Relaxed structures: I4/mcm Ba3SiO5(112) on P21/c Ba2TiO4(10-1)

1 cell of Ba3SiO5(112) on 1 of Ba2TiO4(10-1), with [11-1] along [010]; the film is strained by +2.4% and +0.6% in the plane and −0.7% along its normal. The learned potential PET-MAD placed the film on the substrate, for up to three pairs of terminations. DFT then relaxed up to 6 Å on each side of the interface, with the rest of the substrate held and the rest of the film rigid, and the same atoms of each slab alone.

The interface (54 Ba, 98 O, 10 Si and 12 Ti atoms), relaxed in r2SCAN+rVV10:
174
Lattice="7.6536 0 0 0 10.497 0 0 0 51.2" pbc="T T F"
O 0.936 0.413 6.823
O 4.827 2.398 6.939
Ba 2.191 2.599 7.301
O 3.703 9.778 7.543
Ba 6.048 0.283 7.767
O 5.271 5.269 7.948
Ti 5.717 3.523 8.024
O 7.555 3.457 7.98
Ti 1.97 10.087 8.037
Ba 3.798 7.308 8.235
Ba 0.019 6.218 8.471
O 1.312 8.497 8.609
O 1.928 0.828 9.403
O 5.297 2.916 9.693
O 2.398 5.77 9.664
O 5.892 7.609 9.729
O 6.219 10.436 10.576
Ba 0.02 2.288 10.864
O 7.563 5.057 10.889
Ba 4.984 5.149 11.036
Ti 5.535 8.811 11.043
Ba 3.81 1.307 11.246
Ti 1.672 5.25 11.233
Ba 1.205 8.904 11.233
O 3.757 8.923 11.248
O 2.439 3.667 11.679
O 2.032 6.476 12.53
O 6.312 8.313 12.628
O 1.341 0.73 12.663
O 5.622 2.567 12.761
O 5.209 5.358 13.702
O 3.91 0.063 13.96
Ba 3.83 7.769 14.021
Ba 6.448 0.152 14.066
Ti 5.966 3.741 14.106
Ti 2.139 0.236 14.228
Ba 2.622 3.825 14.268
Ba 0.004 6.705 14.312
O 0.083 3.913 14.374
O 1.383 9.116 14.631
O 1.795 1.409 15.572
O 5.168 3.247 15.671
O 2.486 6.16 15.706
O 5.859 7.997 15.804
O 6.271 0.291 16.745
O 7.57 5.494 17.002
Ba 7.65 2.702 17.064
Ba 5.032 5.582 17.108
Ti 5.514 9.171 17.148
Ti 1.687 5.666 17.27
Ba 1.205 9.255 17.31
Ba 3.823 1.638 17.355
O 3.744 9.344 17.416
O 2.444 4.049 17.674
O 2.032 6.84 18.614
O 1.341 1.093 18.748
O 6.312 8.677 18.713
O 5.622 2.931 18.846
O 5.201 5.697 19.721
Ba 6.449 0.511 20.036
Ba 3.8 8.048 20.147
Ti 5.965 4.125 20.202
Ti 2.058 0.52 20.318
O 3.864 0.484 20.287
Ba 2.609 4.163 20.314
O 0.068 4.329 20.529
Ba 0.008 7.109 20.489
O 1.376 9.364 20.465
O 1.611 1.708 21.634
O 2.431 6.329 21.747
O 5.251 3.596 21.794
O 5.686 8.258 21.97
O 6.231 0.71 22.617
Ba 3.794 1.872 22.955
Ba 7.572 2.931 23.081
Ti 5.7 9.58 23.204
Ti 1.981 5.77 23.395
O 2.382 4.016 23.615
O 0.171 5.697 23.613
Ba 5.481 6.454 23.992
O 4.067 9.919 23.994
O 6.718 8.933 24.549
O 2.765 6.747 24.751
Ba 1.617 9.078 25.238
O 7.321 2.292 26.069
Ba 0.836 4.759 26.221
Ba 5.356 10.432 26.276
O 6.146 6.184 26.677
Ba 3.654 6.99 27.304
O 0.847 7.257 27.409
O 3.048 9.867 27.353
Si 6.968 2.175 27.67
O 2.911 4.567 27.793
Si 6.886 7.173 27.755
O 6.192 8.641 27.781
O 5.354 2.02 27.958
Ba 2.675 2.016 28.145
O 0.086 0.889 28.346
O 7.54 3.493 28.465
O 6.748 6.62 29.296
Ba 1.173 9.229 29.338
Ba 5.168 4.452 29.531
Ba 1.34 5.287 29.762
Ba 4.976 9.81 29.822
O 3.516 7.252 29.852
O 2.624 0.576 30.822
O 2.631 3.199 30.81
Ba 0.002 1.944 30.949
O 4.96 1.874 31.183
O 7.116 9.75 31.381
Si 3.346 1.899 31.494
Si 3.337 7.178 31.476
O 7.216 4.505 31.595
O 1.725 7.168 31.775
Ba 6.706 7.17 31.995
O 4.074 5.854 32.13
O 4.072 8.484 32.134
O 3.196 1.922 33.127
Ba 5.434 3.849 33.364
Ba 1.607 4.545 33.362
Ba 1.607 9.794 33.364
Ba 5.434 10.49 33.362
O 0.018 1.922 33.599
O 6.796 5.855 34.594
O 6.792 8.483 34.592
Ba 4.161 7.17 34.731
O 1.489 7.172 34.951
Si 7.517 1.921 35.232
O 3.694 4.546 35.244
O 3.697 9.793 35.244
Si 7.527 7.17 35.256
O 5.902 1.92 35.537
Ba 3.23 1.921 35.757
O 0.598 0.606 35.892
O 0.595 3.235 35.896
O 7.373 7.171 36.889
Ba 5.784 4.546 37.126
Ba 1.957 5.242 37.124
Ba 1.957 9.098 37.127
Ba 5.784 9.793 37.124
O 4.195 7.171 37.361
O 3.319 0.606 38.357
O 3.316 3.234 38.355
Ba 0.684 1.921 38.493
O 5.666 1.923 38.713
Si 4.05 1.921 39.018
O 0.22 4.544 39.006
Si 4.041 7.169 38.994
O 0.217 9.795 39.007
O 2.421 7.156 39.277
Ba 7.378 7.186 39.473
O 4.758 5.856 39.679
O 4.745 8.487 39.687
O 3.896 1.936 40.666
Ba 6.148 3.832 40.799
Ba 2.292 9.809 40.795
Ba 2.287 4.648 40.885
Ba 6.15 10.437 41.043
O 0.575 1.776 41.054
O 0.008 5.804 41.899
O 7.56 8.437 41.902
Ba 4.844 7.188 42.378
O 2.222 7.273 42.475
Si 0.594 7.147 42.648
Si 0.615 1.938 42.691
O 4.104 9.722 42.931
O 4.852 4.621 42.961
O 6.693 2.067 43.14
O 1.432 3.297 43.093
O 1.434 0.676 43.311
Ba 3.949 2.089 43.251
Ba 7.038 4.575 44.207
O 0.2 7.093 44.219
Ba 2.21 9.162 44.368

The strained slab of I4/mcm Ba3SiO5(112) alone (30 Ba, 50 O and 10 Si atoms), relaxed in r2SCAN+rVV10:
90
Lattice="7.6536 0 0 0 10.497 0 0 0 32" pbc="T T F"
Ba 5.17 10.45 6.894
O 7.187 1.974 7.036
Ba 0.331 4.497 7.06
O 5.942 8.395 7.918
Ba 3.453 7.002 8.005
O 0.689 7.004 8.112
O 5.952 5.777 8.16
O 2.521 4.462 8.278
O 3.293 9.864 8.344
Si 6.793 1.926 8.612
Si 6.767 7.144 8.556
O 5.164 1.814 8.776
Ba 2.534 1.891 8.913
O 7.464 0.633 9.361
O 7.389 3.266 9.356
O 6.796 7.313 10.19
Ba 1.244 9.132 10.214
Ba 5.103 4.436 10.37
Ba 1.239 5.257 10.454
Ba 5.097 9.765 10.453
O 3.484 7.146 10.579
O 2.661 3.217 11.547
O 2.662 0.591 11.553
Ba 0.033 1.889 11.784
O 4.99 1.908 11.978
Si 3.371 1.904 12.244
Si 3.328 7.161 12.225
O 7.151 4.554 12.256
O 7.232 9.775 12.281
O 1.715 7.161 12.53
Ba 6.697 7.162 12.75
O 4.065 5.846 12.885
O 4.062 8.476 12.889
O 3.187 1.915 13.882
Ba 5.424 3.842 14.12
Ba 1.597 4.537 14.117
Ba 1.597 9.787 14.119
Ba 5.424 10.483 14.117
O 0.008 1.915 14.354
O 6.786 5.847 15.35
O 6.783 8.475 15.348
Ba 4.151 7.162 15.486
O 1.479 7.164 15.706
Si 7.508 1.913 15.987
O 3.684 4.539 15.999
Si 7.518 7.162 16.011
O 3.687 9.785 15.999
O 5.892 1.912 16.292
Ba 3.22 1.913 16.512
O 0.588 0.598 16.647
O 0.586 3.228 16.651
O 7.364 7.163 17.644
Ba 5.774 4.538 17.881
Ba 1.947 5.234 17.879
Ba 1.948 9.091 17.882
Ba 5.774 9.786 17.879
O 4.185 7.163 18.116
O 3.309 0.599 19.112
O 3.306 3.227 19.11
Ba 0.674 1.914 19.248
O 5.656 1.916 19.468
Si 4.031 7.162 19.749
Si 4.041 1.914 19.773
O 0.211 4.537 19.761
O 0.208 9.787 19.762
O 2.412 7.149 20.032
Ba 7.368 7.179 20.229
O 4.748 5.849 20.435
O 4.735 8.48 20.442
O 3.887 1.929 21.421
Ba 6.138 3.824 21.554
Ba 2.278 4.641 21.64
Ba 2.283 9.801 21.55
O 0.565 1.769 21.809
Ba 6.14 10.429 21.798
O 7.652 5.797 22.654
O 7.551 8.43 22.657
Ba 4.834 7.181 23.134
O 2.213 7.266 23.23
Si 0.605 1.931 23.446
Si 0.585 7.14 23.403
O 4.843 4.613 23.716
O 4.095 9.715 23.686
O 1.422 3.29 23.848
O 6.684 2.06 23.895
Ba 3.939 2.081 24.006
O 1.424 0.669 24.066
Ba 7.029 4.567 24.962
O 0.19 7.085 24.974
Ba 2.2 9.155 25.123
